Relaxed structures: Fm-3m NbN(100) on Fm-3m NbC(100)

1 cell of NbN(100) on 1 of NbC(100), with [01-1] along [011]; the film is strained by +1.6% and +1.6% in the plane and −0.3% along its normal. The learned potential PET-MAD placed the film on the substrate, for up to three pairs of terminations. DFT then relaxed up to 6 Å on each side of the interface, with the rest of the substrate held and the rest of the film rigid, and the same atoms of each slab alone.

The interface (6 C, 6 N and 12 Nb atoms), relaxed in r2SCAN+rVV10:
24
Lattice="3.1643 0 0 0 3.1643 0 0 0 38.4" pbc="T T F"
C 0.004 0 6.955
Nb 1.586 1.584 7.171
C 1.584 1.581 9.236
Nb 0.002 0 9.292
C 0 0 11.489
Nb 1.582 1.582 11.489
C 1.582 1.582 13.707
Nb 0 3.163 13.758
Nb 1.582 1.581 15.952
C 0 3.163 15.961
Nb 0 3.154 18.133
C 1.582 1.575 18.192
N 0 0.015 20.386
Nb 1.582 1.616 20.372
N 1.583 1.419 22.588
Nb 0.001 2.979 22.606
N 0.003 0.153 24.741
Nb 1.586 1.767 24.756
N 1.581 1.414 26.894
Nb 3.164 2.997 26.894
N 0.004 3.004 29.05
Nb 1.585 1.419 29.216
Nb 0.004 3.001 31.136
N 1.59 1.421 31.404

The slab of Fm-3m NbC(100) alone (6 C and 6 Nb atoms), relaxed in r2SCAN+rVV10:
12
Lattice="3.1643 0 0 0 3.1643 0 0 0 25.6" pbc="T T F"
C 0.004 0 7.14
Nb 1.586 1.584 7.357
C 1.584 1.581 9.422
Nb 0.002 0 9.477
C 0 0 11.674
Nb 1.582 1.582 11.674
Nb 0 0 13.941
C 1.582 1.582 13.884
Nb 1.582 1.582 16.08
C 0 0 16.161
Nb 0 3.164 18.226
C 1.582 1.582 18.416

The strained slab of Fm-3m NbN(100) alone (6 N and 6 Nb atoms), relaxed in r2SCAN+rVV10:
12
Lattice="3.1643 0 0 0 3.1643 0 0 0 25.6" pbc="T T F"
N 0.011 0.141 7.157
Nb 1.594 1.731 7.485
Nb 0.007 3.127 9.441
N 1.589 1.545 9.585
N 0.009 0.135 11.64
Nb 1.591 1.764 11.834
N 1.59 1.298 13.887
Nb 0.008 2.88 13.887
N 0.012 2.887 16.043
Nb 1.594 1.303 16.209
Nb 0.012 2.884 18.128
N 1.598 1.304 18.396
